Relaxed structures: CrSeBr

In a sheet of CrSeBr, one Se atom in 12 was replaced by S or Sb. All runs used one cell of 36 atoms, in which the atoms and the in-plane lattice relaxed.

A sheet of CrSeBr, spin-polarized, relaxed in HSE06:
36
Lattice="5.0361 10.8492 0 -10.0721 0 0 0 0 18.7089" pbc="T T F"
Br -5.036 1.808 6.514
Br 0 1.808 6.514
Br -5.036 5.425 6.514
Br 0 5.425 6.514
Br -5.036 9.041 6.514
Br 0 9.041 6.514
Cr -5.036 0 8.267
Cr 0 0 8.267
Cr -5.036 3.616 8.267
Cr 0 3.616 8.267
Cr -5.036 7.233 8.267
Cr 0 7.233 8.267
Se -7.554 0 8.702
Se -2.518 0 8.702
Se -7.554 3.616 8.702
Se -2.518 3.616 8.702
Se -2.518 7.233 8.702
Se 2.518 7.233 8.702
Se -5.036 1.808 10.007
Se 0 1.808 10.007
Se -5.036 5.425 10.007
Se 0 5.425 10.007
Se -5.036 9.041 10.007
Se 0 9.041 10.007
Cr -7.554 1.808 10.441
Cr -2.518 1.808 10.441
Cr -2.518 5.425 10.441
Cr 2.518 5.425 10.441
Cr -2.518 9.041 10.441
Cr 2.518 9.041 10.441
Br -7.554 0 12.195
Br -2.518 0 12.195
Br -7.554 3.616 12.195
Br -2.518 3.616 12.195
Br -2.518 7.233 12.195
Br 2.518 7.233 12.195

A sheet of CrSeBr, spin-polarized, relaxed in PBEsol:
36
Lattice="4.9421 10.71 0 -9.8842 0 0 0 0 18.7089" pbc="T T F"
Br -4.942 1.785 6.525
Br 0 1.785 6.525
Br -4.942 5.355 6.525
Br 0 5.355 6.525
Br -4.942 8.925 6.525
Br 0 8.925 6.525
Cr -4.942 0 8.266
Cr 0 0 8.266
Cr -4.942 3.57 8.266
Cr 0 3.57 8.266
Cr -4.942 7.14 8.266
Cr 0 7.14 8.266
Se -7.413 0 8.725
Se -2.471 0 8.725
Se -7.413 3.57 8.725
Se -2.471 3.57 8.725
Se -2.471 7.14 8.725
Se 2.471 7.14 8.725
Se -4.942 1.785 9.984
Se 0 1.785 9.984
Se -4.942 5.355 9.984
Se 0 5.355 9.984
Se -4.942 8.925 9.984
Se 0 8.925 9.984
Cr -7.413 1.785 10.443
Cr -2.471 1.785 10.443
Cr -2.471 5.355 10.443
Cr 2.471 5.355 10.443
Cr -2.471 8.925 10.443
Cr 2.471 8.925 10.443
Br -7.413 0 12.184
Br -2.471 0 12.184
Br -7.413 3.57 12.184
Br -2.471 3.57 12.184
Br -2.471 7.14 12.184
Br 2.471 7.14 12.184

A sheet of CrSeBr, spin-polarized, relaxed in r2SCAN:
36
Lattice="5.0388 10.8682 0 -10.0777 0 0 0 0 18.7089" pbc="T T F"
Br -5.039 1.811 6.515
Br 0 1.811 6.515
Br -5.039 5.434 6.515
Br 0 5.434 6.515
Br -5.039 9.057 6.515
Br 0 9.057 6.515
Cr -5.039 0 8.273
Cr 0 0 8.273
Cr -5.039 3.623 8.273
Cr 0 3.623 8.273
Cr -5.039 7.245 8.273
Cr 0 7.245 8.273
Se -7.558 0 8.695
Se -2.519 0 8.695
Se -7.558 3.623 8.695
Se -2.519 3.623 8.695
Se -2.519 7.245 8.695
Se 2.519 7.245 8.695
Se -5.039 1.811 10.013
Se 0 1.811 10.013
Se -5.039 5.434 10.013
Se 0 5.434 10.013
Se -5.039 9.057 10.013
Se 0 9.057 10.013
Cr -7.558 1.811 10.436
Cr -2.519 1.811 10.436
Cr -2.519 5.434 10.436
Cr 2.519 5.434 10.436
Cr -2.519 9.057 10.436
Cr 2.519 9.057 10.436
Br -7.558 0 12.194
Br -2.519 0 12.194
Br -7.558 3.623 12.194
Br -2.519 3.623 12.194
Br -2.519 7.245 12.194
Br 2.519 7.245 12.194

S substituting for Se in a sheet of CrSeBr, 1 in 12, spin-polarized, relaxed in HSE06:
36
Lattice="5.0143 10.8262 0 -10.0285 0 0 0 0 18.7089" pbc="T T F"
Br -5.014 1.804 6.521
Br 0 1.804 6.492
Br -5.014 5.411 6.523
Br 0 5.397 6.531
Br -5.014 9.038 6.531
Br 0 9.024 6.523
Cr -5.014 0.009 8.282
Cr 0 0.031 8.276
Cr -5.014 3.6 8.282
Cr 0 3.578 8.276
Cr -5.014 7.219 8.273
Cr 0 7.216 8.273
Se -7.526 3.612 8.697
Se -2.503 3.612 8.697
Se -2.507 7.217 8.709
Se 2.507 7.217 8.709
Se -2.511 10.823 8.697
Se 2.511 10.823 8.697
S 0 1.804 9.894
Se -5.014 1.804 10.035
Se -5.014 5.41 10.02
Se 0 5.402 10.004
Se -5.014 9.033 10.004
Se 0 9.025 10.02
Cr -7.603 1.804 10.419
Cr -2.425 1.804 10.419
Cr -2.5 5.411 10.448
Cr 2.5 5.411 10.448
Cr -2.514 9.024 10.448
Cr 2.514 9.024 10.448
Br -7.596 0.012 12.188
Br -2.433 0.012 12.188
Br -7.596 3.597 12.188
Br -2.433 3.597 12.188
Br -2.507 7.217 12.203
Br 2.507 7.217 12.203

S substituting for Se in a sheet of CrSeBr, 1 in 12, spin-polarized, relaxed in PBEsol:
36
Lattice="4.9204 10.6872 0 -9.8408 0 0 0 0 18.7089" pbc="T T F"
Br -4.92 1.781 6.532
Br 0 1.781 6.499
Br -4.92 5.339 6.536
Br 0 5.328 6.543
Br -4.92 8.921 6.543
Br 0 8.91 6.536
Cr -4.92 0.01 8.282
Cr 0 0.034 8.275
Cr 0 3.529 8.275
Cr -4.92 3.552 8.282
Cr -4.92 7.125 8.272
Cr 0 7.124 8.272
Se -7.383 3.566 8.719
Se -2.457 3.566 8.719
Se -2.46 7.125 8.732
Se 2.46 7.125 8.732
Se -2.463 10.683 8.719
Se 2.463 10.683 8.719
S 0 1.781 9.865
Se -4.92 1.781 10.018
Se -4.92 5.34 9.999
Se 0 5.333 9.981
Se -4.92 8.917 9.981
Se 0 8.91 9.999
Cr -7.473 1.781 10.418
Cr -2.368 1.781 10.418
Cr -2.453 5.341 10.451
Cr 2.453 5.341 10.451
Cr -2.468 8.908 10.451
Cr 2.468 8.908 10.451
Br -7.466 0.013 12.177
Br -2.375 0.013 12.177
Br -7.466 3.549 12.177
Br -2.375 3.549 12.177
Br -2.46 7.125 12.193
Br 2.46 7.125 12.193

S substituting for Se in a sheet of CrSeBr, 1 in 12, spin-polarized, relaxed in r2SCAN:
36
Lattice="5.0168 10.8453 0 -10.0336 0 0 0 0 18.7089" pbc="T T F"
Br -5.017 1.808 6.522
Br 0 1.808 6.49
Br -5.017 5.419 6.524
Br 0 5.409 6.53
Br 0 9.041 6.524
Br -5.017 9.051 6.53
Cr -5.017 0.009 8.289
Cr 0 0.031 8.279
Cr -5.017 3.606 8.289
Cr 0 3.584 8.279
Cr -5.017 7.231 8.279
Cr 0 7.23 8.279
Se -7.529 3.618 8.691
Se -2.505 3.618 8.691
Se -2.508 7.23 8.703
Se 2.508 7.23 8.703
Se -2.512 10.842 8.691
Se 2.512 10.842 8.691
S 0 1.808 9.896
Se -5.017 1.808 10.044
Se -5.017 5.419 10.028
Se 0 5.412 10.01
Se -5.017 9.049 10.01
Se 0 9.041 10.028
Cr -7.61 1.808 10.414
Cr -2.423 1.808 10.414
Cr -2.501 5.42 10.443
Cr 2.501 5.42 10.443
Cr -2.516 9.04 10.443
Cr 2.516 9.04 10.443
Br -7.605 0.012 12.188
Br -2.429 0.012 12.188
Br -7.605 3.603 12.188
Br -2.429 3.603 12.188
Br -2.508 7.23 12.203
Br 2.508 7.23 12.203

Sb substituting for Se in a sheet of CrSeBr, 1 in 12, spin-polarized, relaxed in HSE06:
36
Lattice="5.0761 10.7999 0 -10.1521 0 0 0 0 18.7089" pbc="T T F"
Br 0 1.8 6.432
Br 0 5.488 6.41
Br -5.076 8.912 6.41
Br -5.076 1.8 6.517
Br -5.076 5.398 6.524
Br 0 9.002 6.524
Cr 0 3.625 8.148
Cr -5.076 10.775 8.148
Cr -5.076 0 8.272
Cr -5.076 3.6 8.272
Cr -5.076 7.219 8.254
Cr 0 7.181 8.254
Se -7.619 0.021 8.711
Se -2.533 0.021 8.711
Se -7.619 3.579 8.711
Se -2.533 3.579 8.711
Se -2.538 7.2 8.695
Se 2.538 7.2 8.695
Se -5.076 1.8 10.002
Se 0 5.308 10.015
Se -5.076 5.425 10.002
Se 0 8.975 10.002
Se -5.076 9.092 10.015
Sb 0 1.8 10.262
Cr -7.6 5.397 10.438
Cr -2.552 5.397 10.438
Cr -2.524 9.003 10.438
Cr 2.524 9.003 10.438
Cr -7.508 1.8 10.5
Cr -2.644 1.8 10.5
Br -7.503 3.627 12.233
Br -2.649 3.627 12.233
Br -2.538 7.2 12.191
Br 2.538 7.2 12.191
Br -2.427 10.773 12.233
Br 2.427 10.773 12.233

Sb substituting for Se in a sheet of CrSeBr, 1 in 12, spin-polarized, relaxed in PBEsol:
36
Lattice="4.9636 10.6826 0 -9.9272 0 0 0 0 18.7089" pbc="T T F"
Br -4.964 1.78 6.504
Br 0 1.78 6.454
Br -4.964 5.351 6.513
Br 0 5.362 6.487
Br -4.964 8.882 6.487
Br 0 8.893 6.513
Cr 0 0.043 8.197
Cr 0 3.518 8.197
Cr -4.964 3.564 8.244
Cr -4.964 7.144 8.249
Cr 0 7.099 8.249
Cr 0 10.679 8.244
Se -7.453 0.024 8.745
Se -2.475 0.024 8.745
Se -7.453 3.537 8.745
Se -2.475 3.537 8.745
Se -2.482 7.122 8.712
Se 2.482 7.122 8.712
Se -4.964 1.78 9.932
Se 0 5.297 9.967
Se -4.964 5.356 9.959
Se -4.964 8.947 9.967
Se 0 8.887 9.959
Sb 0 1.78 10.234
Cr -7.433 5.343 10.436
Cr -2.494 5.343 10.436
Cr -2.47 8.9 10.436
Cr 2.47 8.9 10.436
Cr -7.356 1.78 10.523
Cr -2.572 1.78 10.523
Br -7.307 3.592 12.215
Br -2.62 3.592 12.215
Br -2.482 7.122 12.177
Br 2.482 7.122 12.177
Br -2.344 10.652 12.215
Br 2.344 10.652 12.215

Sb substituting for Se in a sheet of CrSeBr, 1 in 12, spin-polarized, relaxed in r2SCAN:
36
Lattice="5.0778 10.8306 0 -10.1555 0 0 0 0 18.7089" pbc="T T F"
Br 0 5.482 6.426
Br -5.078 8.959 6.426
Br -5.078 1.805 6.509
Br 0 1.805 6.462
Br -5.078 5.414 6.513
Br 0 9.027 6.513
Cr 0 3.641 8.174
Cr -5.078 10.8 8.174
Cr -5.078 0 8.268
Cr -5.078 3.61 8.268
Cr -5.078 7.233 8.257
Cr 0 7.207 8.257
Se -7.626 0.02 8.706
Se -2.53 0.02 8.706
Se -7.626 3.59 8.706
Se -2.53 3.59 8.706
Se -2.539 7.22 8.686
Se 2.539 7.22 8.686
Se -5.078 1.805 9.998
Se 0 5.346 10.017
Se -5.078 5.435 10.001
Se 0 9.005 10.001
Se -5.078 9.095 10.017
Sb 0 1.805 10.269
Cr -7.601 5.414 10.431
Cr -2.555 5.414 10.431
Cr -2.523 9.027 10.431
Cr 2.523 9.027 10.431
Cr -7.512 1.805 10.495
Cr -2.644 1.805 10.495
Br -7.495 3.639 12.229
Br -2.661 3.639 12.229
Br -2.539 7.22 12.189
Br 2.539 7.22 12.189
Br -2.417 10.802 12.229
Br 2.417 10.802 12.229
